Relaxed structures from a DFT study of the aqueous cleavage of the Si-N bond of Si(NH2)F2-NHSiH3 (a cluster model of silicon nitride) by F⁻; 3 further explicit waters

They can include metastable forms and fragments. Learned potentials proposed many of the starting structures.

The reactants' complex (3 F, 12 H, 2 N, 3 O and 2 Si atoms, charge -1, singlet), relaxed in B3LYP-D4 in a continuum of water:
22
pbc="F F F"
N 0.921 2.093 0.719
Si 0.046 1.077 1.741
F 1.004 0.759 3.005
F -1.201 1.772 2.505
N -0.52 -0.287 0.941
Si -1.823 -1.369 1.319
F 0.684 -0.766 -1.561
O -0.229 1.637 -2.081
O -0.942 -2.711 -2.153
O 2.913 0.198 -0.512
H 0.562 2.25 -0.229
H 1.401 2.912 1.088
H -0.031 -0.498 0.049
H -1.368 -2.778 1.219
H -2.977 -1.196 0.4
H -2.268 -1.091 2.705
H 0.224 1.965 -2.872
H 0.123 0.717 -1.946
H -0.303 -1.984 -1.918
H -0.836 -3.371 -1.452
H 2.145 -0.24 -0.957
H 2.473 0.911 -0.009

The products' complex (3 F, 12 H, 2 N, 3 O and 2 Si atoms, charge -1, singlet), relaxed in B3LYP-D4 in a continuum of water:
22
pbc="F F F"
N -0.607 1.706 -0.301
Si -0.138 0.383 -1.726
F -1.422 -0.577 -1.09
F 0.095 -0.756 -2.984
N 0.184 -2.104 1.502
Si -1.422 -1.746 2.059
F -1.31 1.214 -2.697
O 1.006 -0.359 -0.648
O 2.557 1.222 0.832
O 1.116 1.458 -2.279
H -1.029 2.552 -0.691
H 0.222 1.994 0.225
H 0.353 -3.067 1.206
H -1.609 -0.275 2.075
H -2.384 -2.387 1.134
H -1.71 -2.24 3.437
H 2.001 0.629 0.248
H 0.805 2.012 -3.005
H -1.273 1.322 0.375
H 2.998 1.826 0.217
H 0.953 -1.818 2.113
H 0.615 -0.988 -0.002

An intermediate (3 F, 12 H, 2 N, 3 O and 2 Si atoms, charge -1, singlet), relaxed in B3LYP-D4 in a continuum of water:
22
pbc="F F F"
N 1.026 0.811 1.003
Si -0.238 -0.667 1.368
F 0.719 -0.955 2.689
F -1.206 -2 1.807
N 0.13 -1.373 -0.158
Si -0.496 -2.855 -0.786
F 0.327 2.328 -1.225
O -1.486 0.388 1.628
O 1.425 0.317 -2.431
O -1.493 2.886 0.483
H 1.976 0.454 0.866
H 1.077 1.455 1.797
H -2.349 2.993 0.042
H -1.979 -2.88 -0.902
H 0.063 -3.015 -2.155
H -0.096 -4.047 0.007
H -1.446 1.305 1.263
H 0.687 -0.838 -0.831
H 1.015 1.123 -2.006
H 2.38 0.46 -2.369
H -0.829 2.727 -0.254
H 0.793 1.383 0.163

An intermediate (3 F, 12 H, 2 N, 3 O and 2 Si atoms, charge -1, singlet), relaxed in B3LYP-D4 in a continuum of water:
22
pbc="F F F"
N -1.141 1.045 -1.38
Si -0.852 1.314 0.307
F -1.888 2.338 1.089
F 0.202 2.623 -0.038
N 0.385 0.53 1.219
Si 2.036 1.009 1.357
F -1.522 -2.307 0.264
O -2.012 -0.066 0.771
O 1.036 -2.635 -0.306
O 1.014 -0.644 -2.304
H -1.96 0.517 -1.674
H -2.951 0.104 0.602
H 1.077 -1.355 -1.629
H 2.729 1.13 0.049
H 2.729 -0.048 2.143
H 2.224 2.296 2.078
H -1.779 -1.167 0.508
H 0.277 -0.071 -1.979
H 1.143 -3.526 -0.67
H 0.074 -2.564 -0.075
H 0.144 -0.34 1.689
H -0.966 1.817 -2.02

An intermediate (3 F, 12 H, 2 N, 3 O and 2 Si atoms, charge -1, singlet), relaxed in B3LYP-D4 in a continuum of water:
22
pbc="F F F"
N -0.428 1.573 1.444
Si 0.996 0.573 1.335
F 0.346 -0.498 2.526
F 1.688 1.669 0.169
N 1.163 -0.751 0.235
Si 0.608 -2.366 0.46
F 2.264 0.903 2.345
O -1.214 -0.14 -2.576
O 0.801 1.799 -2.452
O -2.361 0.31 -0.143
H 0.107 1.103 -2.504
H -0.946 1.55 2.321
H 1.541 -0.535 -0.685
H 0.871 -3.099 -0.809
H -0.851 -2.464 0.735
H 1.31 -3.095 1.549
H -0.817 -1.024 -2.56
H -1.639 -0.032 -1.686
H -0.362 2.53 1.102
H 1.112 1.764 -1.527
H -2.527 -0.533 0.306
H -1.664 0.762 0.416

An intermediate (3 F, 12 H, 2 N, 3 O and 2 Si atoms, charge -1, singlet), relaxed in B3LYP-D4 in a continuum of water:
22
pbc="F F F"
N -0.483 -1.041 1.149
Si -0.255 -0.855 -0.592
F -1.444 -2.051 -0.905
F 0.965 0.401 -0.253
N 0.955 -1.713 -1.493
Si 2.6 -1.27 -1.741
F -1.641 2.848 2.112
O -1.231 0.295 -1.345
O 0.54 3.027 0.387
O -2.41 0.588 2.023
H -0.811 -1.961 1.442
H -1.983 1.862 2.062
H -3.147 0.516 1.396
H 2.777 0.009 -2.48
H 3.392 -1.163 -0.487
H 3.223 -2.343 -2.565
H -0.849 1.183 -1.35
H 0.66 -2.594 -1.909
H 0.319 -0.782 1.723
H 0.718 2.089 0.171
H -0.224 2.993 0.996
H -1.671 -0.039 1.662

An intermediate (3 F, 12 H, 2 N, 3 O and 2 Si atoms, charge -1, singlet), relaxed in B3LYP-D4 in a continuum of water:
22
pbc="F F F"
N -0.627 0.264 1.639
Si 1.081 -0.444 0.888
F 1.734 1.084 1.362
F 1.375 -1.026 2.493
N 0.659 0.235 -0.755
Si 1.338 1.71 -1.338
F 2.64 -0.985 0.427
O 0.302 -1.964 0.48
O -2.288 -2.079 -0.366
O -2.084 0.616 -1.211
H -0.595 0.289 2.661
H -0.822 1.216 1.322
H -1.1 0.512 -1.048
H 2.821 1.833 -1.257
H 0.987 1.839 -2.783
H 0.754 2.884 -0.64
H -1.347 -2.098 -0.058
H -2.166 0.729 -2.17
H -1.433 -0.309 1.378
H -2.38 -1.168 -0.717
H 0.691 -0.502 -1.462
H 0.461 -2.635 1.156

An intermediate (3 F, 12 H, 2 N, 3 O and 2 Si atoms, charge -1, singlet), relaxed in B3LYP-D4 in a continuum of water:
22
pbc="F F F"
N -0.708 0.211 1.605
Si 1.015 -0.434 0.957
F 1.599 1.147 1.285
F 1.364 -0.927 2.545
N 0.573 0.18 -0.829
Si 1.35 1.674 -1.43
F 2.558 -0.886 0.412
O 0.293 -1.958 0.531
O -2.143 -2.042 -0.831
O -2.091 0.608 -0.774
H -0.596 1.003 2.242
H -1.346 0.511 0.834
H -0.492 0.338 -0.905
H 2.813 1.63 -1.241
H 1.054 1.749 -2.882
H 0.733 2.831 -0.753
H -1.29 -2.126 -0.348
H -2.391 1.274 -1.408
H -1.196 -0.523 2.124
H -2.239 -1.048 -0.905
H 0.77 -0.599 -1.467
H 0.368 -2.614 1.237

An intermediate (3 F, 12 H, 2 N, 3 O and 2 Si atoms, charge -1, singlet), relaxed in B3LYP-D4 in a continuum of water:
22
pbc="F F F"
N -0.624 0.311 1.392
Si 0.988 -0.477 1.094
F 1.794 1.039 1.29
F 1.291 -0.876 2.731
N 0.874 0.041 -0.886
Si 1.149 1.759 -1.304
F 2.509 -1.169 0.652
O 0.185 -1.988 0.718
O -2.029 -2.036 -0.901
O -2.227 0.775 -0.71
H -0.525 1.168 1.936
H -1.626 0.656 0.116
H -0.036 -0.276 -1.233
H 0.716 1.954 -2.711
H 0.351 2.639 -0.434
H 2.597 2.031 -1.211
H -1.232 -2.07 -0.313
H -3.06 1.135 -0.372
H -1.226 -0.302 1.944
H -2.241 -1.078 -0.925
H 1.56 -0.549 -1.369
H 0.813 -2.688 0.498

A reactant or product on its own (2 F, 6 H, 2 N and 2 Si atoms, singlet), relaxed in B3LYP-D4 in a continuum of water:
12
pbc="F F F"
N 0.248 1.161 1.427
Si 1.192 0.328 0.321
F 2.471 -0.463 0.915
F 1.914 1.456 -0.581
N 0.29 -0.795 -0.556
Si -1.391 -0.72 -1.014
H 0.493 2.091 1.761
H -0.384 0.68 2.063
H 0.787 -1.632 -0.867
H -2.291 -1.127 0.095
H -1.588 -1.644 -2.155
H -1.741 0.665 -1.408
